Relaxed surfaces of Mg3In2Sc3 (R3m)

Miller indices refer to the conventional cell with roughly a = 5.0 Å, c = 24.5 Å. A slab's termination, or an adsorbate's site, needn't be the most stable one. Unless it was free, the lattice is the bulk crystal's, which may come from another functional.

A (11-20) slab (10 In, 15 Mg and 15 Sc atoms, net moment 5.7 μB), relaxed in r2SCAN+rVV10:
40
Lattice="8.6106 0 0 2.8702 8.2056 0 0 0 24.8427" pbc="T T F"
Mg 5.823 0.988 7.149
Mg 2.829 5.199 7.187
Mg 2.864 8.19 7.323
In 5.751 7.211 7.421
Sc 2.932 2.064 7.535
In 8.626 3.065 7.467
Sc 5.767 4.111 7.537
Sc 8.524 6.112 7.525
Mg 4.317 0.024 9.9
Mg 1.376 1.023 9.865
Sc 7.1 2.014 9.895
Sc 1.483 4.12 9.892
Sc 4.306 6.138 9.853
In 10.075 7.182 9.929
In 4.287 3.061 10.024
Mg 7.199 5.125 10.022
Mg 8.607 0.039 12.421
Mg 5.714 1.069 12.421
Sc 2.796 1.984 12.421
In 8.585 3.118 12.421
Sc 5.738 4.09 12.421
Mg 2.898 5.125 12.421
Sc 8.673 6.216 12.421
In 5.736 7.112 12.421
In 4.287 3.061 14.819
Mg 7.199 5.125 14.821
Mg 4.317 0.024 14.943
Sc 7.1 2.014 14.947
In 10.075 7.182 14.914
Mg 1.376 1.023 14.978
Sc 1.483 4.12 14.951
Sc 4.306 6.138 14.99
Sc 2.932 2.064 17.307
Sc 5.767 4.111 17.306
Sc 8.524 6.112 17.318
In 8.626 3.065 17.376
In 5.751 7.211 17.421
Mg 2.864 8.19 17.52
Mg 5.823 0.988 17.694
Mg 2.829 5.199 17.656

A (01-18) slab (10 In, 15 Mg and 15 Sc atoms, net moment 3.8 μB), relaxed in r2SCAN+rVV10 with the first 8 atoms held:
40
Lattice="4.9714 0 0 0 14.1118 0 0 0 24.9831" pbc="T T F"
Mg 0 0.213 12.512
Mg 2.486 1.986 12.524
Sc 0 3.702 12.457
In 2.486 5.501 12.506
Sc 0 7.256 12.494
Mg 2.486 9.011 12.48
Sc 0 10.807 12.526
In 2.486 12.532 12.47
Mg 2.486 1.987 7.025
Mg 2.486 8.901 7.238
Mg 0 7.202 7.416
Sc 0 0.14 7.503
In 2.486 5.393 7.513
In 2.486 12.484 7.484
Sc 0 3.665 7.644
Sc 0 10.743 7.577
Sc 2.486 0.298 9.878
Sc 2.486 7.248 9.945
Sc 2.486 10.704 9.944
Mg 2.486 3.678 9.973
Mg 0 5.516 10.005
In 0 8.968 10.026
Mg 0 12.559 10.027
In 0 1.916 10.052
In 0 9.022 14.895
In 0 1.972 14.98
Sc 2.486 3.706 15.036
Mg 0 5.555 15.012
Mg 0 12.598 14.97
Sc 2.486 0.221 15.057
Sc 2.486 7.381 15.081
Mg 2.486 10.761 15.066
Sc 0 10.782 17.317
In 2.486 5.533 17.442
Sc 0 0.205 17.473
Sc 0 3.806 17.468
In 2.486 12.52 17.516
Mg 0 7.394 17.57
Mg 2.486 2.013 17.79
Mg 2.486 9.046 17.979

A (10-14) slab (6 In, 9 Mg and 9 Sc atoms, net moment 2.8 μB), relaxed in r2SCAN+rVV10 with the first 8 atoms held:
24
Lattice="4.9714 0 0 0 10.0142 0 0 0 23.7588" pbc="T T F"
Mg 0 0.016 10.988
Sc 2.486 2.464 11.027
Sc 0 5.004 11.001
Sc 2.486 7.541 10.978
Mg 0 2.514 12.743
In 2.486 4.999 12.756
Mg 0 7.477 12.774
In 2.486 9.97 12.781
Sc 2.486 2.522 7.44
Mg 2.486 7.552 7.366
Sc 0 0.02 7.534
Sc 0 5.009 7.482
Mg 2.486 0.012 9.185
In 0 2.516 9.219
Mg 2.486 5.035 9.187
In 0 7.507 9.209
Sc 0 0.029 14.605
Mg 2.486 2.463 14.577
Sc 0 4.936 14.61
Sc 2.486 7.456 14.598
In 0 7.51 16.149
In 0 2.474 16.261
Mg 2.486 4.975 16.498
Mg 2.486 9.931 16.498

A (10-17) slab (8 In, 12 Mg and 12 Sc atoms, net moment 1.5 μB), relaxed in r2SCAN+rVV10 with the first 13 atoms held:
32
Lattice="4.9714 0 0 -2.4857 12.9711 0 0 0 26.1366" pbc="T T F"
Sc 0 4.816 10.886
In 2.486 10.079 11.248
Sc 2.486 2.379 11.601
Mg 0 7.678 11.92
Mg 0 0.012 12.23
In 2.486 5.289 12.576
Sc 0 10.585 12.897
Mg 0 2.894 13.239
Sc 2.486 8.151 13.609
In 2.486 0.443 13.972
Sc 0 5.713 14.325
Mg 2.486 11.012 14.643
Mg 2.486 3.347 14.953
Sc 0.004 3.683 7.61
Sc 2.504 1.484 8.214
In 0.001 6.599 8.623
Sc 2.481 12.065 8.895
Mg 2.488 4.526 9.03
Mg -0.004 9.626 9.354
In 0.005 1.887 9.948
Sc 2.485 7.348 10.141
Mg -0.002 12.474 10.507
In 0 8.708 15.233
Sc 0 1.004 15.733
Mg 2.487 6.007 16.277
Sc 0 11.601 16.357
In -0.001 3.819 16.657
Sc 2.486 9.061 16.994
Mg 2.487 1.485 17.585
Mg 0.001 6.964 17.685
In 2.485 11.905 17.918
Mg 0.001 9.968 18.78

A (12-38) slab (16 In, 24 Mg and 24 Sc atoms, net moment 6.7 μB), relaxed in r2SCAN+rVV10 with the first 32 atoms held:
64
Lattice="10.0142 0 0 -4.9359 12.1917 0 0 0 25.0094" pbc="T T F"
Sc 5.074 2.054 10.327
In 0.099 5.108 10.335
Sc 5.147 8.165 10.348
Mg 5.151 11.208 10.34
Sc 0.137 2.083 10.367
In 5.142 5.122 10.355
Mg 0.158 8.173 10.359
Mg 0.189 11.226 10.366
Mg 2.626 0.05 11.797
Sc 7.615 0.042 11.787
Mg 2.656 3.103 11.804
Mg 7.619 3.085 11.779
Sc 2.606 6.123 11.765
Sc -2.331 6.151 11.805
In -2.369 9.177 11.773
In 2.674 9.191 11.794
In 0.099 1.054 13.212
In 5.142 1.068 13.232
Mg 0.158 4.118 13.236
Sc 5.147 4.111 13.225
Mg 0.189 7.171 13.243
Mg 5.151 7.153 13.217
Sc 0.138 10.192 13.204
Sc 5.215 10.22 13.244
Sc 2.606 2.069 14.642
Sc 7.683 2.097 14.682
In 2.674 5.137 14.671
In 7.645 5.122 14.65
Mg -2.31 8.187 14.674
Sc 2.679 8.18 14.664
Mg -2.279 11.24 14.681
Mg 2.683 11.222 14.656
Mg 5.084 3.017 7.394
Mg 0.145 3.064 7.39
Sc 5.103 12.086 7.539
Sc 5.206 6.115 7.569
Sc 0.079 6.158 7.552
In 0.133 9.106 7.617
In 5.171 9.153 7.612
Mg 0.185 12.085 7.587
In 2.577 1.214 8.728
Mg 2.65 7.324 8.708
Mg -2.356 7.376 8.727
In 7.598 1.171 8.84
Sc 7.61 4.241 8.797
Mg 2.634 4.288 8.824
Sc -2.344 10.378 8.833
Sc 2.642 10.311 8.854
Sc 0.156 5.91 16.083
Sc 5.167 6.043 16.187
In 5.211 9.082 16.199
Sc 0.214 12.038 16.225
Mg -4.793 12.082 16.16
Mg 5.194 2.891 16.266
In 0.176 8.989 16.289
Mg 0.132 2.805 16.582
In 7.621 1.04 17.405
In 2.682 1.065 17.409
Sc -2.292 10.309 17.448
Sc 2.687 10.313 17.441
Sc 2.738 4.137 17.461
Mg 7.616 4.171 17.493
Mg -2.276 7.195 17.632
Mg 2.566 7.174 17.607

A (10-11) slab (6 In, 9 Mg and 9 Sc atoms, net moment 1.3 μB), relaxed in r2SCAN+rVV10 with the first 10 atoms held:
24
Lattice="4.9714 0 0 -2.4857 8.3301 0 0 0 27.0878" pbc="T T F"
Mg 2.486 5.28 11.156
Sc 2.486 2.22 11.691
In 0 7.536 12.218
Sc 0 4.533 12.743
Mg 0 1.539 13.267
Sc 2.486 6.84 13.797
In 2.486 3.785 14.331
Mg 2.486 0.761 14.86
Mg 0 6.021 15.397
Sc 0 2.962 15.932
Sc 0 1.605 7.595
In 2.486 6.937 8.106
Sc 2.486 3.786 8.453
Mg 2.486 0.619 8.835
Sc 0 5.978 9.461
In 0 3.05 10.141
Mg 0 0.038 10.646
In 2.486 8.276 16.353
Sc 2.486 5.321 16.898
Mg 2.486 2.531 18.063
Sc 0 7.652 18.053
In 0 4.646 18.456
Mg 0 1.111 19.114
Mg 2.486 6.322 19.658

A (21-31) slab (14 In, 21 Mg and 21 Sc atoms, net moment 5.8 μB), relaxed in r2SCAN+rVV10 with the first 22 atoms held:
56
Lattice="8.6931 0 0 -4.2645 12.4425 0 0 0 26.0611" pbc="T T F"
In 7.221 1.482 10.899
Sc 4.343 0.495 11.1
Mg -2.79 11.955 11.301
Sc 3.001 10.96 11.504
In 0.073 9.957 11.708
Mg -2.825 8.963 11.911
Mg 2.927 7.955 12.116
Sc -0.005 6.95 12.321
In 5.8 5.96 12.523
Sc 2.922 4.974 12.724
Mg 0.053 3.991 12.925
Sc 5.844 2.996 13.127
In 2.916 1.993 13.332
Mg 0.018 0.999 13.534
Mg 1.506 12.434 13.74
Sc -1.426 11.429 13.945
In 4.378 10.439 14.147
Sc 1.5 9.453 14.348
Mg -1.368 8.469 14.548
Sc 4.422 7.475 14.751
In 1.495 6.471 14.956
Mg -1.403 5.478 15.158
Sc 0.14 5.852 7.64
Mg 0.114 2.842 7.763
In 5.973 4.976 7.754
Sc 3.025 4.105 7.875
Sc 5.791 2.062 8.292
In 2.94 1.094 8.435
Mg 0.028 0 8.616
Mg 1.621 11.473 8.646
Sc -1.336 10.549 9.091
In 4.443 9.48 9.297
Sc 1.481 8.456 9.44
Mg -1.492 7.53 9.465
Sc 4.358 6.526 9.746
In 1.544 5.511 10.163
Mg -1.33 4.479 10.283
Mg 4.406 3.542 10.507
Sc 1.427 2.526 10.657
Mg 4.35 4.473 15.338
Sc 1.382 3.417 15.615
In 7.199 2.541 15.668
Sc 4.385 1.501 15.898
Sc 3.012 12.067 16.38
In 0.134 10.983 16.628
Mg 1.654 0.443 16.722
Mg -2.805 9.909 16.824
Sc 0.034 7.892 17.149
Mg 2.976 9.054 17.133
In 5.849 6.913 17.384
Sc 2.939 5.954 17.568
Sc 5.776 3.935 17.961
In 2.954 2.994 18.081
Mg 0.041 4.865 18.093
Mg -0.45 1.918 18.42
Mg 5.295 0.855 18.627

A (11-23) slab (10 In, 15 Mg and 15 Sc atoms, net moment 4.4 μB), relaxed in r2SCAN+rVV10 with the first 16 atoms held:
40
Lattice="8.6106 0 0 -1.4351 8.5738 0 0 0 26.5213" pbc="T T F"
Sc 4.305 3.763 11.043
In 1.435 4.679 11.321
Mg 7.176 5.71 11.633
Mg 4.305 6.706 11.935
Sc 1.435 7.608 12.208
In 0 0.074 12.523
Sc 5.74 1.041 12.816
Mg 2.87 2.007 13.108
Sc 0 3.043 13.422
In 5.74 3.959 13.7
Mg 2.87 4.989 14.012
Mg 0 5.985 14.313
Sc 5.74 6.888 14.587
In 2.87 7.927 14.902
Sc 1.435 0.32 15.195
Mg 7.176 1.286 15.487
Sc 2.974 0.648 7.671
In 0.08 1.542 7.866
Sc 5.831 2.386 8.085
Mg 2.952 3.631 8.163
Sc -0.044 4.441 8.664
In 5.753 5.364 8.958
Mg 2.805 6.484 9.158
Mg -0.093 7.41 9.39
Sc 5.683 8.315 9.75
In 4.368 0.76 10.217
Sc 1.518 1.775 10.42
Mg 7.215 2.708 10.748
Sc 4.262 2.34 15.888
In 1.398 3.242 15.965
Mg 7.214 4.243 16.248
Sc 1.525 6.14 16.965
Mg 4.57 5.226 17.165
In 7.228 7.161 17.339
Sc 4.335 8.245 17.576
Mg 2.811 0.51 18.128
Sc -0.059 1.643 18.115
In 5.785 2.614 18.39
Mg 2.54 3.513 18.724
Mg -0.502 4.642 19.043

A (0001) slab (8 In, 12 Mg and 12 Sc atoms, net moment 0.7 μB), relaxed in r2SCAN+rVV10 with the first 14 atoms held:
32
Lattice="4.9714 0 0 0 8.6106 0 0 0 31.3112" pbc="T T F"
Mg 0 2.87 12.539
Mg 2.486 7.176 12.539
Sc 0 0 13.622
Sc 2.486 4.305 13.622
In 2.486 1.435 14.579
In 0 5.74 14.579
Mg 0 2.87 15.656
Mg 2.486 7.176 15.656
Mg 0 0 16.696
Mg 2.486 4.305 16.696
Sc 2.486 1.435 17.639
Sc 0 5.74 17.639
In 0 2.87 18.725
In 2.486 7.176 18.725
Mg 0 0.072 7.692
Mg 2.486 1.768 8.094
Mg 0 5.648 8.354
Sc 2.486 7.403 9.418
Sc 0 2.723 9.604
In 2.486 4.397 10.148
In 0 8.55 10.708
Sc 2.486 1.53 11.426
Sc 0 5.653 11.432
Sc 2.486 4.384 19.715
Sc 0 8.537 19.718
Mg 2.486 1.491 20.658
Mg 0 5.702 21.105
Sc 0 2.812 21.858
Sc 2.486 7.246 21.883
In 2.486 4.255 22.595
In 0 8.603 22.733
Mg 2.486 1.474 23.649

A (1 1 -2 12) slab (14 In, 21 Mg and 21 Sc atoms, net moment 5.4 μB), relaxed in r2SCAN+rVV10 with the first 20 atoms held:
56
Lattice="8.6106 0 0 2.8702 12.8914 0 0 0 25.9507" pbc="T T F"
Sc 4.305 2.024 11.424
Mg 2.87 5.235 11.411
Sc 10.046 8.415 11.359
Sc 8.611 11.667 11.393
In 1.435 2.633 12.163
Mg 8.611 5.898 12.214
In 7.176 9.106 12.197
Mg 5.74 12.309 12.172
Sc 5.74 6.498 12.941
Sc 8.611 0.106 13.007
Mg 7.176 3.318 12.993
Sc 4.305 9.749 12.976
In 5.74 0.716 13.745
Mg 4.305 3.981 13.796
In 2.87 7.189 13.779
Mg 10.046 10.392 13.754
Sc 1.435 4.581 14.523
Mg 2.87 1.401 14.575
Sc 8.611 7.832 14.558
Sc 7.176 11.081 14.589
Mg 4.475 12.031 7.371
In 8.599 1.905 7.684
Mg 3.014 9.267 8.176
Sc 5.775 2.633 8.265
Sc 10.102 12.283 8.341
Mg 2.727 3.107 8.488
Sc 4.335 5.737 8.464
Mg 8.663 9.623 8.812
In 4.29 0.026 8.951
In 1.558 6.573 8.977
Sc 8.7 4.053 9.718
Mg 7.166 7.144 9.758
Sc 5.751 10.372 9.777
Sc 1.494 0.683 9.869
Mg 7.241 1.428 10.624
Mg 4.306 7.846 10.584
In 5.861 4.526 10.656
In 2.893 11.019 10.688
In 7.163 5.216 15.243
Mg 8.525 2.065 15.302
In 4.256 11.648 15.305
Mg 5.691 8.489 15.394
Sc 4.313 5.866 16.083
Sc 5.671 2.643 16.179
Sc 2.767 9.199 16.248
Mg 10.018 12.4 16.247
In 8.479 9.728 16.903
In 2.818 3.359 17.043
Mg 1.609 6.542 17.266
Mg 7.23 12.887 17.337
Sc 1.395 0.767 17.497
Sc 8.431 3.943 17.644
Sc 7.166 7.066 17.66
Mg 5.565 10.405 17.809
In 4.357 7.738 18.249
Mg 5.355 4.668 18.627

A (1 2 -3 11) slab (16 In, 24 Mg and 24 Sc atoms, net moment 6.6 μB), relaxed in r2SCAN+rVV10 with the first 24 atoms held:
64
Lattice="11.1803 0 0 5.5263 11.9357 0 0 0 25.3131" pbc="T T F"
Sc 13.514 11.343 10.79
In 10.163 1.506 10.915
Mg 12.427 3.564 11.109
Mg 3.485 5.634 11.283
Sc 5.65 7.737 11.398
In 7.921 9.791 11.599
Sc 10.136 11.872 11.754
Mg 6.825 2.017 11.909
Sc 9.093 4.073 12.107
In 11.269 6.171 12.231
Mg 13.533 8.229 12.425
Mg 15.77 10.299 12.599
Sc 1.229 0.466 12.714
In 3.5 2.521 12.915
Sc 5.715 4.601 13.07
Mg 7.93 6.682 13.225
Sc 10.198 8.737 13.423
In 12.374 10.836 13.547
Mg 9.112 0.958 13.741
Mg 11.349 3.028 13.915
Sc 13.515 5.131 14.031
In 4.605 7.185 14.231
Sc 6.821 9.266 14.386
Mg 9.035 11.346 14.541
Sc 7.85 5.587 7.69
In 10.062 7.666 7.755
Sc 12.147 9.733 7.919
Mg 14.619 11.768 7.907
Sc 11.235 2.05 8.214
In 2.23 4.05 8.434
Mg 4.538 6.047 8.44
Mg 6.656 8.286 8.47
Sc 9.059 10.312 8.817
In 5.735 0.462 8.988
Sc 7.97 2.555 9.047
Mg 10.306 4.716 9.109
Sc 12.509 6.777 9.391
In 14.698 8.846 9.486
Mg 5.803 10.931 9.724
Mg 2.466 1.066 9.798
Sc 4.626 3.085 10.008
In 6.773 5.097 10.346
Sc 8.955 7.188 10.43
Mg 11.238 9.239 10.683
Sc 5.845 1.452 14.728
In 7.956 3.608 14.765
Mg 10.132 5.586 14.894
Sc 14.518 9.674 15.331
Mg 12.207 7.553 15.595
In 5.569 11.782 15.701
Sc 2.296 1.897 15.815
Mg 4.617 3.921 16.087
Sc 6.829 6.161 16.137
In 9.064 8.175 16.204
Mg 11.307 10.274 16.374
Sc 10.164 2.597 16.6
In 12.357 4.62 16.733
Mg 7.982 0.378 16.872
Sc 3.598 6.638 16.943
Mg 5.641 8.895 17.281
Sc 8.057 10.91 17.259
In 4.692 0.969 17.382
Mg 7.162 3.252 17.631
Mg 9.545 5.486 17.79

A (2 0 -2 11) slab (14 In, 21 Mg and 21 Sc atoms, net moment 3.5 μB), relaxed in r2SCAN+rVV10 with the first 21 atoms held:
56
Lattice="4.9714 0 0 -2.4857 22.7713 0 0 0 25.5305" pbc="T T F"
Mg 0 11.586 10.932
Sc 2.486 21.746 11.115
In 2.486 9.135 11.298
Sc 0 19.24 11.534
Mg 0 6.678 11.67
Mg 2.486 16.816 11.875
In 2.486 4.157 12.104
Sc 0 14.355 12.251
Mg 0 1.692 12.484
Sc 2.486 11.853 12.666
In 0 22.013 12.849
Sc 0 9.347 13.085
Mg 2.486 19.556 13.222
Mg 2.486 6.923 13.426
In 0 17.035 13.656
Sc 0 4.462 13.802
Mg 2.486 14.57 14.035
Sc 2.486 1.96 14.218
In 0 12.12 14.401
Sc 2.486 22.225 14.637
Mg 2.486 9.662 14.773
In -0.001 10.922 7.619
Mg 2.485 8.597 7.704
Sc 2.495 21.055 7.723
Sc 0.007 18.79 8.083
Mg 2.483 3.678 8.317
In 0.001 6.196 8.32
Sc 2.49 16.332 8.439
Mg -0.003 13.812 8.613
In 0 1.107 9.028
Sc 2.485 11.386 9.106
Mg 0.005 21.678 9.236
Sc 0 8.849 9.553
In 2.489 18.97 9.836
Sc 2.486 6.337 9.922
Mg 0.003 16.512 10.086
Mg -0.001 3.897 10.219
In 2.485 14.086 10.506
Sc 2.485 1.56 10.676
Mg 0 19.716 14.963
In 0 7.183 15.231
Sc 2.485 17.37 15.466
Mg 2.486 4.719 15.603
Sc 0 14.895 15.784
In 0 2.314 15.892
Sc 2.486 12.304 16.201
Mg 0 22.237 16.611
Mg 0 9.995 16.661
In 2.486 20.052 16.709
Sc 2.486 7.451 16.884
Sc 0 5 17.345
In 2.485 15.053 17.383
Mg 0 17.574 17.368
Sc 2.486 2.439 17.585
Mg 0.002 0.261 18.041
Mg 0 13.056 18.048
